Relaxed structures from a DFT study of benzaldehyde adsorbed on Si(100)-(2×1), with one Cl on each dimer atom

They can include metastable forms and reference structures, such as a clean host or a free molecule. Learned potentials proposed many of the starting structures, and made any amorphous part.

A slab (C7Cl8H22OSi56), relaxed in r2SCAN+rVV10 with the first 32 atoms held:
94
Lattice="10.8715 0 0 0 10.8715 0 0 0 32" pbc="T T F"
H 0.805 0.805 5.004
H 6.24 0.804 5
H 1.913 1.913 5.004
H 7.35 1.914 5
H 3.523 3.523 5.004
H 8.958 3.522 5
H 4.63 4.63 5.004
H 10.068 4.632 5
H 0.804 6.24 5
H 6.241 6.241 5.004
H 7.348 7.348 5.004
H 1.914 7.35 5
H 3.522 8.958 5
H 8.959 8.959 5.004
H 4.632 10.068 5
H 10.066 10.066 5.004
Si 0 0 5.927
Si 5.436 0 5.927
Si 2.718 2.718 5.927
Si 8.154 2.718 5.927
Si 0 5.436 5.927
Si 5.436 5.436 5.927
Si 2.718 8.154 5.927
Si 8.154 8.154 5.927
Si 4.077 1.359 7.286
Si 9.513 1.359 7.286
Si 1.359 4.077 7.286
Si 6.795 4.077 7.286
Si 4.077 6.795 7.286
Si 9.513 6.795 7.286
Si 1.359 9.513 7.286
Si 6.795 9.513 7.286
Si 8.132 0.023 8.643
Si 5.458 2.696 8.644
Si 10.85 2.74 8.641
Si 8.176 5.414 8.643
Si 2.698 5.456 8.643
Si 0.023 8.132 8.643
Si 5.414 8.175 8.641
Si 2.74 10.85 8.643
Si 1.36 1.362 9.921
Si 4.078 4.076 9.926
Si 6.792 6.794 9.92
Si 9.513 9.514 9.921
Si 6.796 1.359 10.08
Si 9.513 4.074 10.076
Si 1.361 6.793 10.077
Si 4.08 9.513 10.076
Si 0 0.004 11.242
Si 2.718 2.717 11.248
Si 5.437 5.436 11.248
Si 8.149 8.155 11.239
Si 5.437 0 11.477
Si 8.156 2.717 11.479
Si 0.001 5.431 11.471
Si 2.722 8.153 11.47
Si 9.58 1.292 12.731
Si 4.011 1.423 12.728
Si 1.424 4.01 12.73
Si 6.731 4.143 12.73
Si 4.146 6.732 12.728
Si 9.443 6.856 12.709
Si 6.862 9.446 12.727
Si 1.299 9.581 12.712
Si 2.219 0.494 13.944
Si 0.51 2.208 13.943
Si 4.933 3.22 13.941
Si 3.224 4.934 13.937
Si 7.652 5.944 13.938
Si 5.94 7.654 13.947
Si 10.376 8.648 13.91
Si 8.666 10.358 13.938
Cl 0.017 8.112 15.824
Cl 0.015 2.705 15.883
Cl 5.426 2.72 15.877
Cl 2.729 5.441 15.877
Cl 8.162 5.457 15.876
Cl 5.446 8.163 15.875
Cl 2.723 10.843 15.868
Cl 8.189 10.829 15.886
H 3.625 7.197 18.53
O 3.884 9.2 18.482
C 3.185 8.217 18.599
H 1.58 6.1 18.837
C 1.733 8.242 18.827
C 1.036 7.036 18.919
C 1.045 9.455 18.928
H 1.607 10.379 18.851
C 10.532 7.038 19.102
C 10.545 9.455 19.11
H 9.988 6.104 19.162
C 9.852 8.248 19.193
H 10.005 10.392 19.178
H 8.775 8.253 19.319

A slab (C7Cl8H22OSi56), relaxed in r2SCAN+rVV10 with the first 32 atoms held:
94
Lattice="10.8715 0 0 0 10.8715 0 0 0 32" pbc="T T F"
H 0.805 0.805 5.004
H 6.24 0.804 5
H 1.913 1.913 5.004
H 7.35 1.914 5
H 3.523 3.523 5.004
H 8.958 3.522 5
H 4.63 4.63 5.004
H 10.068 4.632 5
H 0.804 6.24 5
H 6.241 6.241 5.004
H 7.348 7.348 5.004
H 1.914 7.35 5
H 3.522 8.958 5
H 8.959 8.959 5.004
H 4.632 10.068 5
H 10.066 10.066 5.004
Si 0 0 5.927
Si 5.436 0 5.927
Si 2.718 2.718 5.927
Si 8.154 2.718 5.927
Si 0 5.436 5.927
Si 5.436 5.436 5.927
Si 2.718 8.154 5.927
Si 8.154 8.154 5.927
Si 4.077 1.359 7.286
Si 9.513 1.359 7.286
Si 1.359 4.077 7.286
Si 6.795 4.077 7.286
Si 4.077 6.795 7.286
Si 9.513 6.795 7.286
Si 1.359 9.513 7.286
Si 6.795 9.513 7.286
Si 8.132 0.022 8.644
Si 5.459 2.695 8.643
Si 10.85 2.739 8.643
Si 8.177 5.414 8.641
Si 2.697 5.457 8.643
Si 0.021 8.133 8.644
Si 5.415 8.176 8.643
Si 2.74 10.849 8.641
Si 1.359 1.356 9.921
Si 4.079 4.076 9.922
Si 6.799 6.795 9.92
Si 9.512 9.513 9.926
Si 6.795 1.358 10.08
Si 9.511 4.076 10.076
Si 1.359 6.796 10.077
Si 4.078 9.515 10.076
Si 0.001 0.001 11.248
Si 2.719 2.713 11.24
Si 5.443 5.435 11.239
Si 8.153 8.153 11.248
Si 5.436 -0.001 11.478
Si 8.154 2.717 11.477
Si 10.869 5.436 11.47
Si 2.719 8.158 11.471
Si 9.581 1.295 12.729
Si 4.01 1.424 12.729
Si 1.42 4.006 12.712
Si 6.73 4.143 12.728
Si 4.149 6.732 12.71
Si 9.445 6.857 12.729
Si 6.859 9.444 12.732
Si 1.296 9.579 12.729
Si 2.21 0.509 13.942
Si 0.501 2.222 13.947
Si 4.925 3.23 13.935
Si 3.216 4.939 13.908
Si 7.653 5.934 13.95
Si 5.939 7.643 13.942
Si 10.368 8.656 13.938
Si 8.658 10.368 13.94
Cl 2.702 5.466 15.824
Cl 2.708 0.011 15.881
Cl 0 2.743 15.871
Cl 5.4 2.76 15.885
Cl 8.164 5.428 15.876
Cl 5.425 8.127 15.88
Cl 10.868 8.158 15.878
Cl 8.162 10.868 15.876
O 9.982 4.491 18.463
C 10.706 5.45 18.618
H 10.296 6.483 18.571
H 1.345 3.24 18.865
C 1.283 5.38 18.861
H 1.499 7.516 18.884
C 1.933 4.146 18.953
C 2.015 6.564 18.962
C 3.304 4.104 19.135
C 3.39 6.52 19.141
H 3.816 3.151 19.198
C 4.033 5.29 19.225
H 3.962 7.437 19.208
H 5.108 5.251 19.354

A slab (C7Cl8H22OSi56), relaxed in r2SCAN+rVV10 with the first 32 atoms held:
94
Lattice="10.8715 0 0 0 10.8715 0 0 0 32" pbc="T T F"
H 0.805 0.805 5.004
H 6.24 0.804 5
H 1.913 1.913 5.004
H 7.35 1.914 5
H 3.523 3.523 5.004
H 8.958 3.522 5
H 4.63 4.63 5.004
H 10.068 4.632 5
H 0.804 6.24 5
H 6.241 6.241 5.004
H 7.348 7.348 5.004
H 1.914 7.35 5
H 3.522 8.958 5
H 8.959 8.959 5.004
H 4.632 10.068 5
H 10.066 10.066 5.004
Si 0 0 5.927
Si 5.436 0 5.927
Si 2.718 2.718 5.927
Si 8.154 2.718 5.927
Si 0 5.436 5.927
Si 5.436 5.436 5.927
Si 2.718 8.154 5.927
Si 8.154 8.154 5.927
Si 4.077 1.359 7.286
Si 9.513 1.359 7.286
Si 1.359 4.077 7.286
Si 6.795 4.077 7.286
Si 4.077 6.795 7.286
Si 9.513 6.795 7.286
Si 1.359 9.513 7.286
Si 6.795 9.513 7.286
Si 8.132 0.022 8.643
Si 5.456 2.698 8.643
Si 10.85 2.74 8.643
Si 8.176 5.414 8.641
Si 2.696 5.458 8.644
Si 0.023 8.132 8.643
Si 5.414 8.176 8.643
Si 2.74 10.85 8.641
Si 1.362 1.36 9.919
Si 4.076 4.079 9.926
Si 6.795 6.793 9.921
Si 9.513 9.512 9.921
Si 6.794 1.361 10.076
Si 9.513 4.08 10.076
Si 1.359 6.795 10.08
Si 4.075 9.512 10.076
Si 0.005 0 11.238
Si 2.717 2.719 11.247
Si 5.436 5.439 11.248
Si 8.154 8.15 11.241
Si 5.433 0.001 11.47
Si 8.153 2.723 11.47
Si -0.001 5.437 11.478
Si 2.718 8.154 11.477
Si 9.583 1.298 12.709
Si 4.008 1.422 12.726
Si 1.423 4.011 12.73
Si 6.731 4.145 12.728
Si 4.144 6.733 12.73
Si 9.446 6.862 12.73
Si 6.856 9.444 12.712
Si 1.293 9.581 12.727
Si 2.215 0.501 13.946
Si 0.502 2.21 13.939
Si 4.932 3.221 13.933
Si 3.222 4.934 13.94
Si 7.645 5.946 13.943
Si 5.937 7.661 13.948
Si 10.361 8.668 13.936
Si 8.651 10.377 13.91
Cl 8.138 0.036 15.825
Cl 5.433 2.716 15.872
Cl 10.863 2.695 15.877
Cl 2.729 5.429 15.877
Cl 8.142 5.444 15.881
Cl 5.44 8.186 15.873
Cl 10.838 8.194 15.884
Cl 2.718 10.866 15.874
H 4.612 1.107 18.471
O 4.4 9.97 18.467
C 5.073 0.1 18.574
C 6.521 0.116 18.829
H 6.63 2.26 18.773
C 7.192 1.338 18.892
H 6.69 8.855 18.921
C 7.231 9.792 18.979
C 8.564 1.371 19.093
H 9.088 2.318 19.131
C 9.267 0.179 19.235
C 8.6 9.827 19.183
H 9.157 8.904 19.29
H 10.34 0.199 19.381

A slab (C7Cl8H22OSi56), relaxed in r2SCAN+rVV10 with the first 32 atoms held:
94
Lattice="10.8715 0 0 0 10.8715 0 0 0 32" pbc="T T F"
H 0.805 0.805 5.004
H 6.24 0.804 5
H 1.913 1.913 5.004
H 7.35 1.914 5
H 3.523 3.523 5.004
H 8.958 3.522 5
H 4.63 4.63 5.004
H 10.068 4.632 5
H 0.804 6.24 5
H 6.241 6.241 5.004
H 7.348 7.348 5.004
H 1.914 7.35 5
H 3.522 8.958 5
H 8.959 8.959 5.004
H 4.632 10.068 5
H 10.066 10.066 5.004
Si 0 0 5.927
Si 5.436 0 5.927
Si 2.718 2.718 5.927
Si 8.154 2.718 5.927
Si 0 5.436 5.927
Si 5.436 5.436 5.927
Si 2.718 8.154 5.927
Si 8.154 8.154 5.927
Si 4.077 1.359 7.286
Si 9.513 1.359 7.286
Si 1.359 4.077 7.286
Si 6.795 4.077 7.286
Si 4.077 6.795 7.286
Si 9.513 6.795 7.286
Si 1.359 9.513 7.286
Si 6.795 9.513 7.286
Si 8.132 0.022 8.642
Si 5.457 2.696 8.644
Si 10.849 2.74 8.642
Si 8.175 5.415 8.643
Si 2.696 5.458 8.642
Si 0.022 8.133 8.644
Si 5.413 8.177 8.642
Si 2.739 10.85 8.643
Si 1.357 1.359 9.922
Si 4.075 4.078 9.922
Si 6.795 6.798 9.921
Si 9.512 9.515 9.924
Si 6.795 1.357 10.078
Si 9.514 4.078 10.076
Si 1.361 6.796 10.078
Si 4.077 9.513 10.077
Si 0 0.002 11.247
Si 2.714 2.719 11.243
Si 5.434 5.44 11.241
Si 8.152 8.158 11.245
Si 8.155 2.717 11.47
Si 0.002 5.437 11.472
Si 2.719 8.157 11.477
Si 5.435 10.87 11.476
Si 9.581 1.298 12.728
Si 4.008 1.425 12.721
Si 1.422 4.011 12.727
Si 6.731 4.145 12.712
Si 4.145 6.732 12.727
Si 9.449 6.863 12.718
Si 6.859 9.446 12.733
Si 1.294 9.581 12.729
Si 2.213 0.51 13.941
Si 4.934 3.225 13.922
Si 3.222 4.933 13.932
Si 7.662 5.929 13.931
Si 5.95 7.638 13.943
Si 10.368 8.658 13.939
Si 8.658 10.371 13.939
Si 0.5 2.221 13.952
Cl 8.195 5.397 15.843
Cl 2.719 0.008 15.876
Cl 8.163 0.003 15.877
Cl 5.434 2.736 15.857
Cl 10.861 2.721 15.88
Cl 2.729 5.422 15.872
Cl 5.466 8.111 15.893
Cl 10.862 8.158 15.874
O 9.067 3.897 18.55
H 7.12 5.621 18.6
H 4.712 6.247 18.737
C 8.156 3.146 18.824
C 6.359 4.877 18.799
C 5.02 5.218 18.88
H 8.344 2.06 18.98
C 6.748 3.544 18.965
C 4.063 4.235 19.132
C 5.787 2.566 19.23
H 3.015 4.503 19.182
C 4.445 2.911 19.312
H 6.101 1.534 19.354
H 3.697 2.152 19.505

A slab (C7Cl8H22OSi56), relaxed in r2SCAN+rVV10 with the first 32 atoms held:
94
Lattice="10.8715 0 0 0 10.8715 0 0 0 32" pbc="T T F"
H 0.805 0.805 5.004
H 6.24 0.804 5
H 1.913 1.913 5.004
H 7.35 1.914 5
H 3.523 3.523 5.004
H 8.958 3.522 5
H 4.63 4.63 5.004
H 10.068 4.632 5
H 0.804 6.24 5
H 6.241 6.241 5.004
H 7.348 7.348 5.004
H 1.914 7.35 5
H 3.522 8.958 5
H 8.959 8.959 5.004
H 4.632 10.068 5
H 10.066 10.066 5.004
Si 0 0 5.927
Si 5.436 0 5.927
Si 2.718 2.718 5.927
Si 8.154 2.718 5.927
Si 0 5.436 5.927
Si 5.436 5.436 5.927
Si 2.718 8.154 5.927
Si 8.154 8.154 5.927
Si 4.077 1.359 7.286
Si 9.513 1.359 7.286
Si 1.359 4.077 7.286
Si 6.795 4.077 7.286
Si 4.077 6.795 7.286
Si 9.513 6.795 7.286
Si 1.359 9.513 7.286
Si 6.795 9.513 7.286
Si 2.718 0.005 8.64
Si 8.137 0.021 8.64
Si 5.459 2.695 8.639
Si 8.178 5.412 8.64
Si 2.691 5.456 8.647
Si 0.022 8.131 8.643
Si 5.42 8.159 8.629
Si 10.863 2.739 8.66
Si 4.071 4.064 9.921
Si 6.798 6.784 9.927
Si 9.52 9.518 9.924
Si 1.378 1.387 9.986
Si 4.048 9.494 10.006
Si 6.803 1.365 10.066
Si 9.519 4.087 10.079
Si 1.345 6.786 10.083
Si 5.413 5.429 11.234
Si 8.181 8.13 11.239
Si 10.85 0.018 11.27
Si 2.783 2.731 11.336
Si 2.689 8.19 11.438
Si 5.431 10.805 11.367
Si 8.151 2.744 11.471
Si 0.008 5.421 11.507
Si 4.138 6.786 12.65
Si 6.854 9.446 12.648
Si 4.073 1.276 12.703
Si 6.708 4.164 12.715
Si 1.253 9.573 12.745
Si 9.562 1.333 12.754
Si 1.46 4.035 12.798
Si 9.459 6.867 12.77
Si 2.223 0.469 13.938
Si 7.63 5.965 13.937
Si 5.928 7.681 13.878
Si 8.582 10.393 13.899
Si 0.518 2.211 13.969
Si 5.322 2.764 14.008
Si 10.29 8.732 13.973
Si 2.824 5.484 14.079
O 3.977 3.348 14.735
Cl 1.605 6.788 15.069
C 3.891 4.619 15.398
H 4.882 5.101 15.424
Cl 6.578 2.336 15.561
Cl 5.367 8.169 15.805
Cl 10.811 2.655 15.896
Cl 8.091 5.556 15.904
Cl 8.018 10.559 15.87
Cl 2.735 10.763 15.855
Cl 10.483 8.632 16.035
H 3.04 2.384 16.7
C 3.385 4.497 16.802
H 3.657 6.587 17.232
C 2.99 3.267 17.319
C 3.338 5.628 17.619
C 2.545 3.17 18.632
C 2.889 5.528 18.927
H 2.243 2.204 19.02
C 2.488 4.297 19.438
H 2.857 6.413 19.55
H 2.141 4.22 20.461
